Relaxed structures: Cc Cu2SiSe3(010) on Pnnm CaBr2(010)

2 cells of Cu2SiSe3(010) on 3 of CaBr2(010), with [101] along [101]; the film is strained by +4.5% and −2.4% in the plane and −0.7% along its normal. The learned potential PET-MAD placed the film on the substrate, for up to three pairs of terminations. DFT then relaxed up to 6 Å on each side of the interface, with the rest of the substrate held and the rest of the film rigid, and the same atoms of each slab alone.

The interface (36 Br, 18 Ca, 32 Cu, 48 Se and 16 Si atoms), relaxed in r2SCAN+rVV10:
150
Lattice="4.3331 6.5956 0 -8.6662 6.5956 0 0 0 56" pbc="T T F"
Br -4.327 4.556 6.637
Br 0.006 4.556 6.637
Br -4.327 11.151 6.637
Ca -2.162 3.348 7.948
Ca 2.171 3.348 7.948
Ca -2.162 9.943 7.948
Br 0.004 1.597 8.91
Br -4.329 8.193 8.91
Br 0.004 8.193 8.91
Br -6.498 4.977 10.277
Br -2.165 4.977 10.277
Br 2.168 4.977 10.277
Ca -4.332 6.592 11.304
Ca 0.002 6.592 11.304
Ca -4.332 13.187 11.304
Br -6.5 8.081 12.496
Br -2.167 8.081 12.496
Br 2.167 8.081 12.496
Br -4.333 4.783 13.545
Br 0 4.783 13.545
Br -4.333 11.379 13.545
Ca -2.167 3.298 14.744
Ca 2.167 3.298 14.744
Ca -2.167 9.893 14.744
Br 0 1.812 15.944
Br -4.333 8.408 15.944
Br 0 8.408 15.944
Br -6.5 5.11 16.993
Br -2.167 5.11 16.993
Br 2.167 5.11 16.993
Ca 0 0 18.193
Ca -4.333 6.596 18.193
Ca 0 6.596 18.193
Br -6.5 8.081 19.392
Br -2.167 8.081 19.392
Br 2.167 8.081 19.392
Br -4.333 4.783 20.441
Br 0 4.783 20.441
Br -4.333 11.379 20.441
Ca -2.188 3.375 21.607
Ca -2.135 9.92 21.57
Ca -6.523 9.736 21.856
Br -0.255 1.509 22.317
Br -4.089 8.093 22.366
Br 0.011 8.635 23.141
Br -2.048 5.298 23.883
Br 1.928 5.424 24.04
Br -2.19 11.538 23.995
Br -6.515 8.586 24.658
Ca 0.031 0.129 24.781
Ca -4.409 6.679 24.823
Ca -0.119 6.854 25.413
Br -1.384 2.297 26.162
Br -3.375 9.024 26.165
Se -2.377 5.861 27.524
Se -4.57 12.428 27.657
Se -0.24 8.806 27.756
Se -6.788 8.859 27.956
Si -0.226 1.508 28.12
Si -2.387 8.112 28.062
Cu -4.122 4.491 28.448
Cu 2.259 4.559 28.46
Cu -1.639 4.747 29.588
Cu -3.736 11.322 29.643
Se -1.448 2.355 29.809
Se -5.755 5.526 29.841
Cu 0.705 7.987 29.828
Se -3.562 8.92 29.789
Se 0.664 5.591 29.878
Cu -5.763 7.924 29.888
Cu -0.406 1.375 31.727
Si -4.665 4.899 31.728
Si 1.822 4.913 31.715
Se -2.51 5.564 31.698
Cu -2.575 7.954 31.739
Se -4.681 12.168 31.697
Se -6.87 9.02 31.778
Se -0.38 9.024 31.77
Se -5.802 5.735 33.625
Se 0.698 5.735 33.625
Se -1.436 2.286 33.684
Cu -1.527 4.7 33.711
Si -5.74 8.203 33.675
Si 0.759 8.203 33.675
Se -3.602 8.881 33.684
Cu -3.693 11.296 33.711
Cu -4.723 4.709 35.539
Cu 1.777 4.709 35.539
Se -6.846 8.904 35.521
Se -0.347 8.904 35.521
Cu -0.388 1.414 35.665
Se -2.514 5.606 35.686
Cu -2.554 8.009 35.665
Se -4.68 12.202 35.686
Si -1.404 4.905 37.53
Se -5.766 5.583 37.521
Se 0.734 5.583 37.521
Cu -5.859 7.995 37.494
Cu 0.64 7.995 37.494
Si -3.571 11.501 37.53
Se -1.472 2.437 37.578
Se -3.638 9.032 37.578
Se -2.552 5.735 39.426
Se -4.718 12.331 39.426
Si -0.324 1.608 39.476
Cu -4.776 4.7 39.512
Cu 1.723 4.7 39.512
Si -2.49 8.203 39.476
Se -6.852 8.881 39.485
Se -0.352 8.881 39.485
Se -1.43 2.309 41.321
Cu -1.473 4.709 41.34
Se -3.597 8.904 41.321
Cu -3.639 11.305 41.34
Se -5.763 5.606 41.487
Se 0.736 5.606 41.487
Cu -5.804 8.009 41.466
Cu 0.695 8.009 41.466
Cu -0.443 1.4 43.295
Si -4.654 4.905 43.331
Si 1.845 4.905 43.331
Se -2.516 5.583 43.322
Cu -2.61 7.995 43.295
Se -4.682 12.179 43.322
Se -6.888 9.033 43.379
Se -0.388 9.033 43.379
Se -5.796 5.749 45.226
Se 0.704 5.749 45.226
Se -1.438 2.273 45.273
Cu -1.53 4.686 45.334
Si -5.756 8.218 45.286
Si 0.744 8.218 45.286
Se -3.604 8.868 45.273
Cu -3.696 11.282 45.334
Se -6.9 8.866 47.109
Se -0.4 8.866 47.109
Cu -0.523 1.405 47.344
Cu -4.892 4.691 47.297
Cu 1.608 4.691 47.297
Se -2.559 5.582 47.306
Cu -2.689 8.001 47.344
Se -4.726 12.178 47.306
Cu -5.196 7.905 48.443
Cu 1.304 7.905 48.443
Si -0.966 4.579 48.522
Si -3.133 11.175 48.522
Se -5.723 5.7 49.315
Se 0.776 5.7 49.315
Se -1.23 2.53 49.376
Se -3.396 9.125 49.376

The strained slab of Cc Cu2SiSe3(010) alone (32 Cu, 48 Se and 16 Si atoms), relaxed in r2SCAN+rVV10:
96
Lattice="4.3331 6.5956 0 -8.6662 6.5956 0 0 0 35.84" pbc="T T F"
Se -2.274 5.833 7.088
Se -6.831 9.04 7.106
Se -0.321 9.059 7.092
Se -4.456 12.42 7.093
Si 0.168 1.257 8.023
Cu -4.101 4.633 7.954
Cu 2.386 4.618 7.959
Si -1.971 7.858 8.027
Cu -6.042 7.917 9.037
Cu 0.436 7.915 9.025
Se -1.546 2.245 9.12
Cu -1.621 4.638 9.087
Se -3.694 8.845 9.114
Cu -3.779 11.237 9.089
Se -5.83 5.535 9.318
Se 0.662 5.532 9.32
Cu -0.423 1.409 11.063
Cu -2.591 8.007 11.066
Si -4.659 4.938 11.156
Si 1.84 4.937 11.157
Se -2.506 5.586 11.151
Se -6.869 9.069 11.192
Se -0.369 9.071 11.193
Se -4.673 12.18 11.151
Se -5.801 5.744 13.048
Se 0.699 5.744 13.048
Se -1.435 2.295 13.107
Cu -1.526 4.709 13.134
Si -5.739 8.212 13.099
Si 0.76 8.212 13.099
Se -3.601 8.89 13.107
Cu -3.692 11.304 13.134
Se -6.846 8.913 14.944
Se -0.346 8.913 14.944
Cu -4.722 4.718 14.962
Cu 1.778 4.718 14.962
Cu -0.387 1.423 15.088
Se -2.513 5.615 15.109
Cu -2.554 8.018 15.088
Se -4.679 12.211 15.109
Se -5.765 5.592 16.944
Se 0.735 5.592 16.944
Cu -5.859 8.004 16.918
Cu 0.641 8.004 16.918
Se -1.471 2.446 17.002
Si -1.403 4.914 16.953
Se -3.637 9.041 17.002
Si -3.57 11.51 16.953
Se -2.551 5.744 18.849
Se -4.718 12.339 18.849
Si -0.323 1.616 18.899
Cu -4.776 4.709 18.935
Cu 1.724 4.709 18.935
Si -2.489 8.212 18.899
Se -6.851 8.89 18.908
Se -0.351 8.89 18.908
Se -1.429 2.317 20.745
Se -3.596 8.913 20.745
Cu -1.472 4.718 20.763
Cu -3.638 11.313 20.763
Se -5.763 5.615 20.91
Se 0.737 5.615 20.91
Cu -5.803 8.018 20.889
Cu 0.696 8.018 20.889
Cu -0.442 1.409 22.718
Se -2.515 5.592 22.745
Cu -2.609 8.004 22.718
Se -4.681 12.188 22.745
Si -4.653 4.914 22.754
Si 1.846 4.914 22.754
Se -6.887 9.041 22.802
Se -0.387 9.041 22.802
Se -5.795 5.758 24.649
Se 0.704 5.757 24.649
Se -1.437 2.281 24.696
Si -5.755 8.227 24.71
Si 0.745 8.227 24.71
Se -3.603 8.877 24.696
Cu -1.529 4.695 24.757
Cu -3.695 11.291 24.757
Se -6.899 8.875 26.532
Se -0.399 8.875 26.532
Cu -4.891 4.699 26.72
Cu 1.609 4.699 26.72
Se -2.559 5.591 26.73
Se -4.725 12.187 26.73
Cu -0.522 1.414 26.767
Cu -2.688 8.009 26.767
Si -0.965 4.588 27.945
Cu -5.195 7.914 27.866
Cu 1.305 7.914 27.866
Si -3.132 11.183 27.945
Se -5.723 5.709 28.738
Se 0.777 5.709 28.738
Se -1.229 2.539 28.799
Se -3.395 9.134 28.799
